Relaxed structures: Pm-3m RbGeI3(100) on C2/m Ga2O3(100)

2 cells of RbGeI3(100) on 4 of Ga2O3(100), with [001] along [010]; the film is strained by +4.3% and −0.3% in the plane and −0.4% along its normal. The learned potential PET-MAD placed the film on the substrate, for up to three pairs of terminations. DFT then relaxed up to 6 Å on each side of the interface, with the rest of the substrate held and the rest of the film rigid, and the same atoms of each slab alone.

The interface (64 Ga, 8 Ge, 24 I, 96 O and 8 Rb atoms), relaxed in r2SCAN+rVV10:
200
Lattice="6.0793 0 0 0 11.6139 0 0 0 60.48" pbc="T T F"
O 1.518 1.219 6.591
O 4.557 1.219 6.591
O 1.52 4.522 6.609
O 4.559 4.522 6.609
O 1.518 7.026 6.591
O 4.557 7.026 6.591
O 1.52 10.329 6.609
O 4.559 10.329 6.609
Ga 3.038 5.777 6.868
Ga 6.077 5.777 6.868
Ga 3.038 11.584 6.868
Ga 6.077 11.584 6.868
Ga 1.519 2.866 7.468
Ga 4.559 2.866 7.468
Ga 1.519 8.673 7.468
Ga 4.559 8.673 7.468
O -0.001 2.855 8.53
O 3.039 2.855 8.53
O -0.001 8.661 8.53
O 3.039 8.661 8.53
O 0 5.8 8.758
O 3.04 5.8 8.758
O 0 11.607 8.758
O 3.04 11.607 8.758
Ga 1.52 5.769 9.773
Ga 4.559 5.769 9.773
Ga 1.52 11.575 9.773
Ga 4.559 11.575 9.773
Ga 3.038 2.958 10.479
Ga 6.077 2.958 10.479
Ga 3.038 8.765 10.479
Ga 6.077 8.765 10.479
O 1.518 4.153 10.614
O 4.558 4.153 10.614
O 1.518 9.96 10.614
O 4.558 9.96 10.614
O 1.519 1.573 10.683
O 4.559 1.573 10.683
O 1.519 7.38 10.683
O 4.559 7.38 10.683
O 0 2.749 12.502
O 3.04 2.749 12.502
O 0 8.556 12.502
O 3.04 8.556 12.502
O 0 0.141 12.59
O 3.04 0.141 12.59
O 0 5.948 12.59
O 3.04 5.948 12.59
Ga 1.52 1.353 12.67
Ga 4.559 1.353 12.67
Ga 1.52 7.16 12.67
Ga 4.559 7.16 12.67
Ga 0 4.341 13.478
Ga 3.04 4.341 13.478
Ga 0 10.148 13.478
Ga 3.04 10.148 13.478
O 1.52 4.299 14.517
O 4.559 4.299 14.517
O 1.52 10.106 14.517
O 4.559 10.106 14.517
O 1.52 1.485 14.601
O 4.559 1.485 14.601
O 1.52 7.292 14.601
O 4.559 7.292 14.601
Ga 0 1.442 15.639
Ga 3.04 1.442 15.639
Ga 0 7.249 15.639
Ga 3.04 7.249 15.639
Ga 1.52 4.431 16.447
Ga 4.559 4.431 16.447
Ga 1.52 10.237 16.447
Ga 4.559 10.237 16.447
O 0 5.643 16.527
O 3.04 5.643 16.527
O 0 11.45 16.527
O 3.04 11.45 16.527
O 0 3.035 16.615
O 3.04 3.035 16.615
O 0 8.842 16.615
O 3.04 8.842 16.615
O 1.52 4.206 18.444
O 4.559 4.206 18.444
O 1.52 10.013 18.444
O 4.559 10.013 18.444
O 1.52 1.599 18.532
O 4.559 1.599 18.532
O 1.52 7.406 18.532
O 4.559 7.406 18.532
Ga 0 2.811 18.612
Ga 3.04 2.811 18.612
Ga 0 8.618 18.612
Ga 3.04 8.618 18.612
Ga 1.52 5.799 19.419
Ga 4.559 5.799 19.419
Ga 1.52 11.606 19.419
Ga 4.559 11.606 19.419
O 0 2.942 20.542
O 3.04 2.942 20.542
O 0 5.756 20.458
O 3.04 5.756 20.458
O 0 8.749 20.542
O 3.04 8.749 20.542
O 0 11.563 20.458
O 3.04 11.563 20.458
Ga 1.52 2.9 21.581
Ga 4.559 2.9 21.581
Ga 1.52 8.707 21.581
Ga 4.559 8.707 21.581
Ga 0 0.081 22.388
Ga 3.04 0.081 22.388
Ga 0 5.888 22.388
Ga 3.04 5.888 22.388
O 1.52 1.293 22.468
O 4.559 1.293 22.468
O 1.52 7.1 22.468
O 4.559 7.1 22.468
O 1.52 4.492 22.556
O 4.559 4.492 22.556
O 1.52 10.299 22.556
O 4.559 10.299 22.556
O 3.037 5.663 24.374
O 6.078 5.665 24.375
O 3.038 8.896 24.449
O 6.078 8.894 24.442
O 3.041 11.475 24.382
O 6.075 11.474 24.38
O 3.04 3.084 24.459
O 6.074 3.081 24.459
Ga 1.516 4.276 24.566
Ga 4.559 4.281 24.57
Ga 1.517 10.093 24.566
Ga 4.56 10.091 24.566
Ga 3.046 1.471 25.307
Ga 6.067 1.467 25.311
Ga 3.036 7.277 25.279
Ga 6.079 7.279 25.283
O 1.518 1.427 26.306
O 4.555 1.44 26.339
O 1.519 7.25 26.299
O 4.556 7.243 26.293
O 1.514 4.402 26.506
O 4.556 4.396 26.517
O 1.514 10.187 26.514
O 4.561 10.186 26.514
Ga 3.03 4.381 27.566
Ga 6.078 4.383 27.571
Ga 3.037 10.171 27.556
Ga 6.078 10.184 27.583
Ga 1.51 1.466 28.194
Ga 1.514 7.273 28.188
Ga 4.56 7.263 28.18
Ga 4.562 1.496 28.256
O 6.075 0.219 28.444
O 0.013 2.74 28.43
O 3.011 2.721 28.404
O 3.046 8.524 28.437
O 6.07 8.523 28.431
O 3.047 0.183 28.48
O 3.034 6.023 28.458
O 6.079 6.019 28.465
Ge 4.053 10.603 30.911
I 1.424 10.287 31.303
I 4.306 1.612 31.407
I 4.52 9.827 33.6
I 4.503 4.742 33.694
Rb 1.207 1.649 33.948
Rb 1.448 7.402 34.106
I 4.454 1.645 36.59
I 1.414 4.549 36.59
Ge 4.454 4.549 36.59
I 4.454 7.452 36.59
I 1.414 10.356 36.59
Ge 4.454 10.356 36.59
Rb 1.414 1.645 39.491
I 4.454 4.549 39.491
Rb 1.414 7.452 39.491
I 4.454 10.356 39.491
I 4.454 1.645 42.392
I 1.414 4.549 42.392
Ge 4.454 4.549 42.392
I 4.454 7.452 42.392
I 1.414 10.356 42.392
Ge 4.454 10.356 42.392
Rb 1.414 1.645 45.293
I 4.454 4.549 45.293
Rb 1.414 7.452 45.293
I 4.454 10.356 45.293
I 4.454 1.645 48.194
I 1.414 4.549 48.194
Ge 4.454 4.549 48.194
I 4.454 7.452 48.194
I 1.414 10.356 48.194
Ge 4.454 10.356 48.194
Rb 1.457 1.54 50.708
Rb 1.255 7.453 50.879
I 4.489 10.627 51.098
I 4.509 3.878 51.215
I 4.258 7.406 53.211
I 1.486 4.43 53.78
Ge 4.177 4.809 53.806

The strained slab of Pm-3m RbGeI3(100) alone (8 Ge, 24 I and 8 Rb atoms), relaxed in r2SCAN+rVV10:
40
Lattice="6.0793 0 0 0 11.6139 0 0 0 35.84" pbc="T T F"
I 1.479 10.304 6.531
Ge 4.161 10.676 6.515
I 4.215 1.657 7.089
I 4.512 9.771 9.106
I 4.522 4.843 9.244
Rb 1.197 1.74 9.396
Rb 1.464 7.425 9.578
I 4.469 1.705 12.115
I 1.429 4.609 12.115
Ge 4.469 4.609 12.115
I 4.469 7.512 12.115
I 1.429 10.416 12.115
Ge 4.469 10.416 12.115
Rb 1.429 1.705 15.016
I 4.469 4.609 15.016
Rb 1.429 7.512 15.016
I 4.469 10.416 15.016
I 4.469 1.705 17.917
I 1.429 4.609 17.917
Ge 4.469 4.609 17.917
I 4.469 7.512 17.917
I 1.429 10.416 17.917
Ge 4.469 10.416 17.917
Rb 1.429 1.705 20.818
I 4.469 4.609 20.818
Rb 1.429 7.512 20.818
I 4.469 10.416 20.818
I 4.469 1.705 23.719
I 1.429 4.609 23.719
Ge 4.469 4.609 23.719
I 4.469 7.512 23.719
I 1.429 10.416 23.719
Ge 4.469 10.416 23.719
Rb 1.472 1.6 26.233
Rb 1.27 7.513 26.404
I 4.504 10.687 26.623
I 4.524 3.938 26.74
I 4.273 7.466 28.736
I 1.501 4.49 29.305
Ge 4.192 4.869 29.331
